Relaxed structures: I4/mmm Ba2ZrS4(001) on F-43m InP(110)

5 cells of Ba2ZrS4(001) on 5 of InP(110), with [1-10] along [1-1-2]; the film is strained by +4.4% and −4.6% in the plane and +0.4% along its normal. The learned potential PET-MAD placed the film on the substrate, for up to three pairs of terminations. DFT then relaxed up to 6 Å on each side of the interface, with the rest of the substrate held and the rest of the film rigid, and the same atoms of each slab alone.

The interface (30 Ba, 55 In, 55 P, 60 S and 15 Zr atoms), relaxed in r2SCAN+rVV10:
215
Lattice="4.162 5.886 0 -12.4861 11.772 0 0 0 60.48" pbc="T T F"
P -2.083 4.235 7.92
P 2.079 4.235 7.92
P -10.407 10.121 7.92
P -6.245 10.121 7.92
P -2.083 10.121 7.92
In -4.165 5.468 8.581
In -0.003 5.468 8.581
In -8.327 11.354 8.581
In -4.165 11.354 8.581
In -8.327 17.24 8.581
In -2.079 2.93 10.14
In -6.241 8.816 10.14
In -2.078 8.816 10.14
In -10.403 14.702 10.14
In -6.24 14.702 10.14
P 0.002 1.466 10.24
P -4.16 7.352 10.24
P 0.002 7.352 10.24
P -8.322 13.238 10.24
P -4.16 13.238 10.24
P -2.08 4.383 12.274
P 2.082 4.383 12.274
In -4.16 5.865 12.334
In 0.002 5.865 12.334
P -10.404 10.269 12.274
P -6.242 10.269 12.274
P -2.08 10.269 12.274
In -8.322 11.752 12.334
In -4.16 11.752 12.334
In -8.322 17.637 12.334
P 0 1.472 14.38
In -2.081 2.943 14.38
In 2.081 2.943 14.38
P -4.162 7.357 14.38
P 0 7.357 14.38
In -6.243 8.829 14.38
In -2.081 8.829 14.38
P -8.324 13.243 14.38
P -4.162 13.244 14.38
In -6.243 14.715 14.38
In 0 0 16.461
P -2.081 4.415 16.461
P 2.081 4.415 16.461
In -4.162 5.886 16.461
In 0 5.886 16.461
P -10.405 10.3 16.461
P -6.243 10.3 16.461
P -2.081 10.3 16.461
In -8.324 11.772 16.461
In -4.162 11.772 16.461
P 0 1.472 18.542
In -2.081 2.943 18.542
In 2.081 2.943 18.542
P -4.162 7.357 18.542
P 0 7.357 18.542
In -6.243 8.829 18.542
In -2.081 8.829 18.542
P -8.324 13.243 18.542
P -4.162 13.244 18.542
In -6.243 14.715 18.542
In 0 0 20.623
P -2.081 4.415 20.623
P 2.081 4.415 20.623
In -4.162 5.886 20.623
In 0 5.886 20.623
P -10.405 10.3 20.623
P -6.243 10.3 20.623
P -2.081 10.3 20.623
In -8.324 11.772 20.623
In -4.162 11.772 20.623
P 0 1.472 22.704
In -2.081 2.943 22.704
In 2.081 2.943 22.704
P -4.162 7.357 22.704
P 0 7.357 22.704
In -6.243 8.829 22.704
In -2.081 8.829 22.704
P -8.324 13.243 22.704
P -4.162 13.244 22.704
In -6.243 14.715 22.704
In -4.159 5.825 24.713
P -10.405 10.396 24.721
In -4.117 11.746 24.705
In -0.034 0.042 24.834
P -2.106 4.32 24.85
P 2.065 4.406 24.791
In -0.041 5.852 24.81
P -2.069 10.231 24.817
P -6.218 10.321 24.784
In -8.288 11.824 24.825
P -4.148 13.463 26.611
P -4.202 7.359 26.77
In -6.239 14.894 26.83
In -2.165 2.783 26.939
In -2.083 8.732 26.925
In -6.202 8.94 26.945
P -8.254 13.33 26.896
In -10.408 14.698 26.877
P -0.004 1.419 27.014
P -0.078 7.165 27.035
In -4.212 11.594 28.172
In -4.315 5.436 28.331
In -0.137 5.284 28.89
In -8.125 11.809 28.94
P 2.123 4.197 29.05
P -10.187 10.245 28.993
P -2.285 10.247 28.979
In -8.219 17.362 28.992
P -2.361 4.104 29.149
P -6.105 10.277 29.104
S -7.633 12.755 31.37
S -12.235 12.073 31.526
S -6.475 7.746 31.633
S -0.34 5.02 31.683
S -1.347 8.927 31.732
Ba 1.574 7.638 31.867
Ba -9.215 9.845 31.935
Ba -4.114 10.92 31.876
Ba -10.209 14.574 31.926
Ba -3.327 6.374 32.016
S -7.628 15.17 33.887
S -6.741 10.464 33.996
S -3.006 3.959 34.113
Zr -6.382 8.058 34.087
S -4.771 13.366 34.144
S -0.091 2.254 34.191
Zr -0.514 4.627 34.198
S 1.986 5.2 34.23
S -3.906 8.68 34.168
Zr -1.359 9.257 34.16
Zr -12.219 11.646 34.23
Zr -7.245 12.789 34.218
S -5.946 5.71 34.308
S -9.718 12.172 34.254
S -1.058 6.902 34.502
Ba -3.477 6.32 36.434
Ba 1.518 7.497 36.434
Ba -9.304 9.852 36.434
Ba -4.309 11.029 36.434
Ba -10.136 14.56 36.434
S -0.566 4.554 36.769
S -6.393 8.085 36.769
S -1.398 9.263 36.769
S -12.22 11.617 36.769
S -7.225 12.794 36.769
S -3.479 6.317 39.509
S 1.516 7.494 39.509
S -9.306 9.849 39.509
S -4.311 11.026 39.509
S -10.138 14.558 39.509
Ba -0.563 4.553 39.843
Ba -6.39 8.085 39.843
Ba -1.395 9.262 39.843
Ba -12.217 11.617 39.843
Ba -7.222 12.794 39.843
S -0.15 2.2 42.094
S -3.057 3.966 42.092
S 1.938 5.144 42.092
S -5.977 5.731 42.094
Zr -3.478 6.32 42.095
S -0.982 6.909 42.094
Zr 1.516 7.497 42.095
S -3.889 8.675 42.092
Zr -9.305 9.851 42.095
S -6.809 10.44 42.094
Zr -4.311 11.029 42.095
S -9.716 12.207 42.092
S -4.721 13.384 42.092
Zr -10.138 14.56 42.095
S -7.642 15.149 42.094
Ba -0.563 4.554 44.345
Ba -6.39 8.086 44.345
Ba -1.396 9.263 44.345
Ba -12.217 11.617 44.345
Ba -7.223 12.795 44.345
S -3.479 6.32 44.68
S 1.515 7.497 44.68
S -9.306 9.851 44.68
S -4.312 11.029 44.68
S -10.139 14.56 44.68
S -0.566 4.551 47.421
S -6.392 8.083 47.421
S -1.398 9.26 47.421
S -12.219 11.615 47.421
S -7.225 12.792 47.421
Ba -3.476 6.319 47.754
Ba 1.518 7.496 47.754
Ba -9.303 9.851 47.754
Ba -4.309 11.028 47.754
Ba -10.135 14.56 47.754
S -0.158 2.196 49.969
S -3.064 3.965 50.021
Zr -0.555 4.554 50.043
S 1.931 5.142 50.021
S -5.985 5.727 49.969
S -0.991 6.904 49.969
Zr -6.382 8.086 50.043
S -3.896 8.674 50.021
Zr -1.387 9.263 50.043
S -6.818 10.436 49.969
Zr -12.209 11.618 50.043
S -9.723 12.205 50.021
Zr -7.214 12.795 50.043
S -4.729 13.383 50.021
S -7.65 15.145 49.969
Ba -3.471 6.321 52.152
Ba 1.524 7.498 52.152
Ba -9.297 9.852 52.152
Ba -4.303 11.029 52.152
Ba -10.13 14.561 52.152
S -0.572 4.547 52.583
S -6.399 8.079 52.583
S -1.404 9.256 52.583
S -12.225 11.61 52.583
S -7.231 12.787 52.583

The strained slab of I4/mmm Ba2ZrS4(001) alone (30 Ba, 60 S and 15 Zr atoms), relaxed in r2SCAN+rVV10:
105
Lattice="4.162 5.886 0 -12.4861 11.772 0 0 0 34.56" pbc="T T F"
S -0.445 4.716 6.784
S -6.286 8.269 6.784
S -1.512 9.111 6.784
S -7.289 12.716 6.779
S -8.14 17.409 6.782
Ba -3.367 6.457 7.195
Ba 1.433 7.392 7.2
Ba -9.23 9.943 7.205
Ba -4.407 10.924 7.184
Ba -10.06 14.664 7.178
S -0.2 2.201 9.301
S -3.059 3.996 9.284
Zr -0.563 4.564 9.325
S -5.928 5.754 9.269
Zr -6.391 8.097 9.329
Zr -1.395 9.277 9.325
Zr -12.217 11.629 9.328
S -9.735 12.303 9.345
Zr -7.223 12.809 9.318
S -4.706 13.339 9.293
S 1.951 5.103 9.416
S -3.892 8.707 9.424
S -7.508 15.184 9.385
S -0.942 6.928 9.474
S -6.86 10.445 9.465
Ba -3.473 6.334 11.618
Ba 1.521 7.511 11.618
Ba -9.3 9.865 11.618
Ba -4.305 11.043 11.618
Ba -10.132 14.574 11.618
S -0.562 4.568 11.953
S -6.389 8.099 11.953
S -1.395 9.277 11.953
S -12.216 11.631 11.953
S -7.221 12.808 11.953
S -3.475 6.331 14.693
S 1.519 7.508 14.693
S -9.302 9.863 14.693
S -4.308 11.04 14.693
S -10.134 14.571 14.693
Ba -0.559 4.567 15.027
Ba -6.386 8.099 15.027
Ba -1.391 9.276 15.027
Ba -12.213 11.63 15.027
Ba -7.218 12.808 15.027
S -0.146 2.214 17.279
S -3.053 3.98 17.276
S 1.942 5.157 17.276
S -5.973 5.745 17.279
Zr -3.475 6.334 17.279
S -0.979 6.923 17.279
Zr 1.52 7.511 17.279
S -3.885 8.689 17.276
Zr -9.302 9.865 17.279
S -6.806 10.454 17.279
Zr -4.307 11.043 17.279
S -9.712 12.221 17.276
S -4.718 13.398 17.276
Zr -10.134 14.574 17.279
S -7.638 15.163 17.279
Ba -0.559 4.568 19.53
Ba -6.386 8.1 19.53
Ba -1.392 9.277 19.53
Ba -12.213 11.631 19.53
Ba -7.219 12.808 19.53
S -3.476 6.333 19.864
S 1.519 7.511 19.864
S -9.303 9.865 19.864
S -4.308 11.042 19.864
S -10.135 14.574 19.864
S -0.562 4.565 22.605
S -6.389 8.097 22.605
S -1.394 9.274 22.605
S -12.215 11.628 22.605
S -7.221 12.806 22.605
Ba -3.473 6.333 22.938
Ba 1.522 7.51 22.938
Ba -9.299 9.865 22.938
Ba -4.305 11.042 22.938
Ba -10.132 14.573 22.938
S -0.154 2.209 25.153
S -3.06 3.979 25.205
Zr -0.551 4.568 25.227
S 1.935 5.156 25.205
S -5.981 5.741 25.153
S -0.987 6.918 25.153
Zr -6.378 8.1 25.227
S -3.892 8.687 25.205
Zr -1.384 9.277 25.227
S -6.814 10.45 25.153
Zr -12.205 11.631 25.227
S -9.719 12.219 25.205
Zr -7.211 12.809 25.227
S -4.725 13.396 25.205
S -7.646 15.159 25.153
Ba -3.467 6.334 27.336
Ba 1.528 7.512 27.336
Ba -9.294 9.866 27.336
Ba -4.299 11.043 27.336
Ba -10.126 14.575 27.336
S -0.568 4.561 27.767
S -6.395 8.092 27.767
S -1.4 9.27 27.767
S -12.222 11.624 27.767
S -7.227 12.801 27.767
